Relaxed point defects in ZnGa2GeN4 (I-42m)

Each is one defect in a periodic cell, named by the atoms that it adds and removes. Nearby atoms may have rearranged, and its site needn't be the most stable one. Unless it was free, the lattice is the bulk crystal's, which may come from another functional.

One Zn vacancy (Ga20Ge10N40Zn9, net moment 2 μB), relaxed in r2SCAN:
79
Lattice="-4.5242 0 8.867 -9.0483 4.5242 0 -24.8828 2.2621 -4.4335" pbc="T T T"
N -28.204 5.583 -3.324
N -26.205 3.583 -3.222
Ga -22.6 2.299 -2.215
Ga -18.093 2.266 -2.216
Ga -29.406 4.524 -2.213
Ga -24.846 4.546 -2.216
Ga -20.353 4.538 -2.216
N -12.386 1.187 -1.104
N -7.845 1.196 -1.122
N -28.349 3.32 -1.112
N -23.828 3.318 -1.12
N -19.298 3.321 -1.113
N -14.776 3.323 -1.114
N -30.463 5.731 -1.114
N -25.939 5.727 -1.113
Ge -6.76 2.236 -0.053
Ge -24.891 2.264 -0.005
Ge -20.351 2.261 0.004
Ge -15.831 2.265 0
Ge -11.305 2.268 -0.016
Zn -27.145 4.523 0.01
Zn -22.624 4.524 0.003
Zn -18.098 4.525 -0.001
Zn -13.563 4.514 -0.013
N -14.78 1.201 1.108
N -10.262 1.195 1.106
N -5.727 1.203 1.11
N -25.943 3.315 1.108
N -21.419 3.321 1.104
N -16.894 3.322 1.106
N -12.381 3.312 1.107
N -32.872 5.729 1.095
N -28.35 5.725 1.112
N -7.727 3.205 1.211
Ga -9.085 2.242 2.218
Ga -27.179 2.279 2.244
Ga -22.623 2.267 2.202
Ga -18.093 2.255 2.218
Ga -13.581 2.256 2.218
Ga -29.39 4.491 2.246
Ga -24.893 4.525 2.217
Ga -20.364 4.52 2.216
Ga -15.838 4.519 2.219
Ga -11.333 4.488 2.22
N -12.517 1.056 3.32
N -7.992 1.06 3.319
N -28.167 3.501 3.314
N -23.679 3.464 3.318
N -19.155 3.464 3.319
N -14.629 3.471 3.321
N -10.112 3.462 3.315
N -35.125 5.584 3.309
N -30.611 5.59 3.308
N -26.065 5.603 3.331
Zn -24.893 2.276 4.42
Zn -20.356 2.26 4.427
Zn -15.826 2.269 4.447
Zn -11.326 2.262 4.441
Zn -6.78 2.257 4.435
Ge -27.148 4.522 4.417
Ge -22.625 4.527 4.435
Ge -18.095 4.518 4.434
Ge -13.575 4.524 4.442
Ge -31.696 4.552 4.38
N -14.621 1.063 5.549
N -10.113 1.057 5.534
N -5.583 1.063 5.544
N -26.075 3.475 5.541
N -21.563 3.46 5.536
N -17.033 3.477 5.547
N -12.513 3.467 5.546
N -28.194 5.593 5.539
Ga -18.083 2.266 6.648
Ga -9.05 2.262 6.623
Ga -20.361 4.518 6.637
Ga -13.586 2.298 6.682
Ga -15.798 4.512 6.679
N -7.856 1.205 7.742
N -14.81 3.29 7.75
